Relaxed crystal structures

PbZnF6 (R-3), relaxed in r2SCAN:
{"group": "R-3", "cell": {"a": 5.171, "c": 14.32}, "sites": [["Pb", "3a", 0, 0, 0], ["Zn", "3b", 0, 0, 0.5], ["F", "18f", -0.0286, 0.3121, -0.0845]]}

RbAgF6 (R-3), relaxed in r2SCAN:
{"group": "R-3", "cell": {"a": 7.595, "c": 7.503}, "sites": [["Ag", "3a", 0, 0, 0], ["Rb", "3b", 0, 0, 0.5], ["F", "18f", 0.1676, 0.2225, 0.1493]]}

KAgF6 (R-3), relaxed in r2SCAN:
{"group": "R-3", "cell": {"a": 7.441, "c": 7.192}, "sites": [["Ag", "3a", 0, 0, 0], ["K", "3b", 0, 0, 0.5], ["F", "18f", 0.1674, 0.2269, 0.1575]]}

NaAgF4 (C2/m), relaxed in r2SCAN:
{"group": "C2/m", "cell": {"a": 5.701, "b": 5.491, "c": 5.3, "beta": 102.39}, "sites": [["Na", "2a", 0, 0, 0], ["Ag", "2d", 0, 0.5, 0.5], ["F", "8j", 0.1712, 0.2606, 0.7353]]}

LiAgF4 (C2/m), no spin, relaxed in r2SCAN:
{"group": "C2/m", "cell": {"a": 6.664, "b": 6.342, "c": 3.51, "beta": 98.24}, "sites": [["Li", "2a", 0, 0, 0], ["Ag", "2d", 0, 0.5, 0.5], ["F", "4h", 0, 0.196, 0.5], ["F", "4i", 0.2916, 0, 0.0579]]}

AgF2 (Cmce), relaxed in r2SCAN:
{"group": "Cmce", "cell": {"a": 5.653, "b": 5.722, "c": 5.173}, "sites": [["Ag", "4a", 0, 0, 0], ["F", "8e", 0.25, 0.1473, 0.25]]}

LiAgF6 (R-3), relaxed in r2SCAN:
{"group": "R-3", "cell": {"a": 4.933, "c": 13.521}, "sites": [["Ag", "3a", 0, 0, 0], ["Li", "3b", 0, 0, 0.5], ["F", "18f", -0.0118, 0.3063, -0.0814]]}

TlAgF6 (P-1), relaxed in r2SCAN:
{"group": "P-1", "cell": {"a": 3.639, "b": 5.221, "c": 6.046, "alpha": 89.97, "beta": 74.75, "gamma": 79.2}, "sites": [["Tl", "1a", 0, 0, 0], ["Ag", "1g", 0, 0.5, 0.5], ["F", "2i", 0.4145, 0.245, 0.0051], ["F", "2i", -0.2621, 0.3387, 0.3156], ["F", "2i", -0.0973, -0.173, 0.3547]]}

TlCuF6 (P-1), relaxed in r2SCAN:
{"group": "P-1", "cell": {"a": 3.561, "b": 5.027, "c": 5.99, "alpha": 89.8, "beta": 77.7, "gamma": 76.29}, "sites": [["Tl", "1a", 0, 0, 0], ["Cu", "1g", 0, 0.5, 0.5], ["F", "2i", 0.4043, 0.2583, 0.0169], ["F", "2i", -0.2489, 0.3485, 0.3299], ["F", "2i", -0.0808, -0.1949, 0.3522]]}

PbF4 (I4/mmm), relaxed in r2SCAN:
{"group": "I4/mmm", "cell": {"a": 4.294, "c": 7.965}, "sites": [["Pb", "2a", 0, 0, 0], ["F", "4c", 0, 0.5, 0], ["F", "4e", 0, 0, 0.2474]]}

TlAgF6 (R-3), relaxed in r2SCAN:
{"group": "R-3", "cell": {"a": 5.172, "c": 14.945}, "sites": [["Tl", "3a", 0, 0, 0], ["Ag", "3b", 0, 0, 0.5], ["F", "18f", -0.0085, 0.3366, -0.0849]]}

TlAgF6 (P4/mnc), relaxed in r2SCAN:
{"group": "P4/mnc", "cell": {"a": 5.414, "c": 14.894}, "sites": [["Tl", "4e", 0, 0, 0.1926], ["Ag", "4c", 0, 0.5, 0], ["F", "8g", 0.1772, 0.6772, 0.25], ["F", "16i", 0.1648, 0.3016, 0.0894]]}
